Relaxed surfaces of Rh3GaIn5Te (Fmm2)

Miller indices refer to the conventional cell with roughly a = 13.3 Å, b = 13.2 Å, c = 9.2 Å. A slab's termination, or an adsorbate's site, needn't be the most stable one. Unless it was free, the lattice is the bulk crystal's, which may come from another functional.

A (011) slab with O added as an adsorbate (Ga8In40ORh24Te8), relaxed in RPBE with the first 43 atoms held:
81
Lattice="13.6327 0 0 0 16.4386 0 0 0 22.0623" pbc="T T F"
In 0 13.774 5.877
Ga 3.391 14.774 6.086
Ga 10.242 14.774 6.086
In 5.143 4.276 6.913
In 8.49 4.276 6.913
Te 2.044 2.026 7.031
Te 11.588 2.026 7.031
Te 2.021 10.264 6.985
Te 11.611 10.264 6.985
In 5.145 12.365 6.978
In 8.488 12.365 6.978
Rh 6.816 2.11 7.146
In 6.816 7.446 7.228
Rh 6.816 10.266 7.152
In 6.816 15.719 7.204
Rh 2.431 12.869 7.445
Rh 11.201 12.869 7.445
Rh 2.514 4.566 7.609
Rh 11.118 4.566 7.609
In 4.615 1.13 8.428
In 9.018 1.13 8.428
In 4.615 9.35 8.428
In 9.018 9.35 8.428
Rh 0 1.1 8.473
In 0 3.936 8.53
Rh 4.362 6.506 8.491
Rh 9.271 6.506 8.491
Rh 0 9.319 8.473
In 0 12.155 8.53
Rh 4.362 14.726 8.491
Rh 9.271 14.726 8.491
In 1.659 6.991 8.759
In 11.974 6.991 8.759
In 1.659 15.21 8.759
In 11.974 15.21 8.759
In 6.816 5.608 9.683
In 6.816 13.828 9.683
In 6.816 2.749 9.761
Ga 3.408 4.293 9.801
Ga 10.224 4.293 9.801
In 6.816 10.969 9.761
Ga 3.408 12.513 9.801
Ga 10.224 12.513 9.801
In 1.682 1.731 10.598
In 11.948 1.74 10.561
In 1.715 9.858 10.806
In 11.918 9.87 10.841
Rh 13.621 7.75 10.884
Te 4.645 7.725 11.041
Te 8.977 7.737 11.028
Rh 4.422 10.448 11.023
Rh 9.214 10.459 11.029
Te 4.631 15.903 11.044
Te 8.98 15.879 11.025
Rh 0.006 15.98 10.973
Rh 4.389 2.186 11.104
Rh 9.219 2.151 11.143
In 13.619 4.948 11.108
In 13.608 13.261 11.142
Rh 2.397 12.189 12.066
Rh 11.213 12.228 12.078
Rh 11.22 3.946 12.205
Rh 2.417 4.003 12.162
Rh 6.818 6.619 12.159
Rh 6.799 14.817 12.169
In 2.021 6.713 12.402
In 11.568 6.679 12.353
In 8.564 4.599 12.522
In 2.184 14.84 12.455
In 11.415 14.893 12.525
In 6.811 1.352 12.624
In 5.082 4.601 12.557
In 6.812 9.649 12.619
In 5.07 12.745 12.59
In 8.549 12.76 12.603
Ga 10.605 1.783 13.273
Ga 3.084 1.871 13.395
In 13.622 11.375 13.422
In 0.054 0.57 13.537
In 0.011 3.502 13.621
O 11.41 0.2 13.896

A (011) slab with O added as an adsorbate (Ga8In40ORh24Te8), relaxed in RPBE with the first 45 atoms held:
81
Lattice="13.6327 0 0 0 16.4386 0 0 0 22.0623" pbc="T T F"
In 0 3.341 5.893
In 0 0.369 6.003
In 0 11.234 6.069
Ga 3.003 1.726 6.167
Ga 10.63 1.726 6.167
In 6.816 1.28 6.96
In 5.081 4.503 7.001
In 8.552 4.503 7.001
In 6.816 9.539 7.01
In 5.088 12.681 6.98
In 8.545 12.681 6.98
In 2.203 14.803 7.106
In 11.429 14.803 7.106
In 2.085 6.66 7.211
In 11.547 6.66 7.211
Rh 2.427 3.92 7.358
Rh 11.205 3.92 7.358
Rh 6.816 6.537 7.397
Rh 6.816 14.765 7.396
Rh 2.439 12.134 7.495
Rh 11.194 12.134 7.495
In 0 4.88 8.332
In 0 13.1 8.332
Rh 4.362 2.083 8.454
Rh 9.271 2.083 8.454
Rh 4.362 10.302 8.454
Rh 9.271 10.302 8.454
Te 4.667 7.605 8.604
Te 8.966 7.605 8.604
Te 4.667 15.825 8.604
Te 8.966 15.825 8.604
Rh 0 7.662 8.685
Rh 0 15.881 8.685
In 1.659 1.661 8.812
In 11.974 1.661 8.812
In 1.659 9.88 8.812
In 11.974 9.88 8.812
In 6.816 2.749 9.801
Ga 3.408 4.293 9.761
Ga 10.224 4.293 9.761
In 6.816 10.969 9.801
Ga 3.408 12.513 9.761
Ga 10.224 12.513 9.761
In 6.816 5.608 9.879
In 6.816 13.828 9.879
In 1.781 15.51 10.643
In 11.975 15.203 10.719
In 11.909 6.921 10.882
In 1.737 6.983 10.921
Rh 13.606 1.134 11.048
Rh 9.187 6.425 10.973
Rh 4.452 6.469 10.984
Rh 13.579 9.147 11.031
Rh 9.244 14.627 10.998
Rh 4.235 14.528 11.141
In 9.169 1.178 11.249
In 9.206 9.301 11.228
In 4.432 1.144 11.326
In 0.001 4.048 11.347
In 4.461 9.421 11.31
In 0.254 12.009 11.267
Rh 11.068 4.503 11.99
Rh 2.566 4.558 11.98
Rh 2.92 11.774 12.039
Rh 11.361 12.877 12.106
In 6.809 7.505 12.245
In 6.786 15.723 12.314
Rh 6.808 2.062 12.389
Rh 6.909 10.257 12.391
In 8.656 12.326 12.539
In 5.184 4.268 12.639
In 8.437 4.263 12.637
Te 11.642 10.202 12.599
Te 11.647 1.989 12.672
Te 1.938 2.074 12.685
In 5.471 12.524 12.676
Te 1.766 9.627 12.932
Ga 2.658 14.008 13.027
Ga 10.129 15.029 13.375
In 13.049 13.895 13.975
O 1.405 14.507 14.22

A (011) slab with CO added as an adsorbate (CGa8In40ORh24Te8), relaxed in RPBE with the first 45 atoms held:
82
Lattice="13.6327 0 0 0 16.4386 0 0 0 22.0623" pbc="T T F"
In 0 3.341 5.893
In 0 0.369 6.003
In 0 11.234 6.069
Ga 3.003 1.726 6.167
Ga 10.63 1.726 6.167
In 6.816 1.28 6.96
In 5.081 4.503 7.001
In 8.552 4.503 7.001
In 6.816 9.539 7.01
In 5.088 12.681 6.98
In 8.545 12.681 6.98
In 2.203 14.803 7.106
In 11.429 14.803 7.106
In 2.085 6.66 7.211
In 11.547 6.66 7.211
Rh 2.427 3.92 7.358
Rh 11.205 3.92 7.358
Rh 6.816 6.537 7.397
Rh 6.816 14.765 7.396
Rh 2.439 12.134 7.495
Rh 11.194 12.134 7.495
In 0 4.88 8.332
In 0 13.1 8.332
Rh 4.362 2.083 8.454
Rh 9.271 2.083 8.454
Rh 4.362 10.302 8.454
Rh 9.271 10.302 8.454
Te 4.667 7.605 8.604
Te 8.966 7.605 8.604
Te 4.667 15.825 8.604
Te 8.966 15.825 8.604
Rh 0 7.662 8.685
Rh 0 15.881 8.685
In 1.659 1.661 8.812
In 11.974 1.661 8.812
In 1.659 9.88 8.812
In 11.974 9.88 8.812
In 6.816 2.749 9.801
Ga 3.408 4.293 9.761
Ga 10.224 4.293 9.761
In 6.816 10.969 9.801
Ga 3.408 12.513 9.761
Ga 10.224 12.513 9.761
In 6.816 5.608 9.879
In 6.816 13.828 9.879
In 1.701 15.207 10.722
In 11.931 15.209 10.722
Rh 0.001 1.042 11.034
Rh 4.426 6.426 10.971
Rh 9.207 6.426 10.971
In 1.706 6.956 10.954
In 11.927 6.956 10.953
Rh 0 9.176 11.032
In 0.001 11.955 11.003
Rh 4.421 14.664 11.045
Rh 9.211 14.663 11.044
In 4.447 1.209 11.242
In 9.185 1.208 11.242
In 0.001 3.982 11.302
In 4.438 9.319 11.252
In 9.196 9.319 11.252
Rh 2.552 4.506 11.988
Rh 11.083 4.507 11.987
Rh 2.4 12.84 12.104
Rh 11.234 12.841 12.104
In 6.816 15.777 12.194
In 6.817 7.475 12.276
Rh 6.817 10.223 12.368
Te 1.96 1.978 12.641
Te 11.674 1.978 12.637
Rh 6.818 2.055 12.609
In 5.181 4.274 12.606
In 8.454 4.274 12.605
In 5.128 12.309 12.55
In 8.507 12.307 12.551
Te 1.956 10.221 12.667
Te 11.678 10.222 12.667
Ga 3.422 14.751 13.424
Ga 10.21 14.751 13.425
In 0 13.814 13.47
C 6.815 1.71 14.458
O 6.807 1.527 15.61

A (011) slab with CO added as an adsorbate (CGa8In40ORh24Te8), relaxed in RPBE with the first 43 atoms held:
82
Lattice="13.6327 0 0 0 16.4386 0 0 0 22.0623" pbc="T T F"
In 0 13.774 5.877
Ga 3.391 14.774 6.086
Ga 10.242 14.774 6.086
In 5.143 4.276 6.913
In 8.49 4.276 6.913
Te 2.044 2.026 7.031
Te 11.588 2.026 7.031
Te 2.021 10.264 6.985
Te 11.611 10.264 6.985
In 5.145 12.365 6.978
In 8.488 12.365 6.978
Rh 6.816 2.11 7.146
In 6.816 7.446 7.228
Rh 6.816 10.266 7.152
In 6.816 15.719 7.204
Rh 2.431 12.869 7.445
Rh 11.201 12.869 7.445
Rh 2.514 4.566 7.609
Rh 11.118 4.566 7.609
In 4.615 1.13 8.428
In 9.018 1.13 8.428
In 4.615 9.35 8.428
In 9.018 9.35 8.428
Rh 0 1.1 8.473
In 0 3.936 8.53
Rh 4.362 6.506 8.491
Rh 9.271 6.506 8.491
Rh 0 9.319 8.473
In 0 12.155 8.53
Rh 4.362 14.726 8.491
Rh 9.271 14.726 8.491
In 1.659 6.991 8.759
In 11.974 6.991 8.759
In 1.659 15.21 8.759
In 11.974 15.21 8.759
In 6.816 5.608 9.683
In 6.816 13.828 9.683
In 6.816 2.749 9.761
Ga 3.408 4.293 9.801
Ga 10.224 4.293 9.801
In 6.816 10.969 9.761
Ga 3.408 12.513 9.801
Ga 10.224 12.513 9.801
In 1.677 1.734 10.587
In 11.961 1.733 10.587
In 1.708 9.863 10.834
In 11.924 9.867 10.839
Rh 13.63 7.748 10.885
Te 4.652 7.719 11.033
Te 8.98 7.719 11.033
Rh 4.417 10.441 11.015
Rh 9.216 10.444 11.017
Te 4.654 15.887 11.039
Te 8.978 15.881 11.038
Rh 0.005 15.989 10.95
Rh 9.22 2.147 11.122
Rh 4.416 2.151 11.125
In 13.63 4.944 11.1
In 13.63 13.286 11.132
Rh 2.404 12.217 12.066
Rh 11.228 12.227 12.068
Rh 2.414 3.961 12.166
Rh 11.213 3.955 12.168
Rh 6.816 6.599 12.163
In 2.047 6.683 12.365
In 11.579 6.679 12.364
Rh 6.815 14.816 12.455
In 2.194 14.878 12.509
In 11.446 14.893 12.519
In 6.819 1.435 12.613
In 5.067 4.578 12.552
In 8.563 4.574 12.551
In 6.817 9.614 12.621
In 5.065 12.709 12.555
In 8.568 12.713 12.554
Ga 10.684 1.726 13.323
Ga 2.964 1.751 13.329
In -0.001 11.44 13.438
In 0.026 0.506 13.572
In 13.627 3.465 13.59
C 6.817 15.11 14.307
O 6.815 15.196 15.472
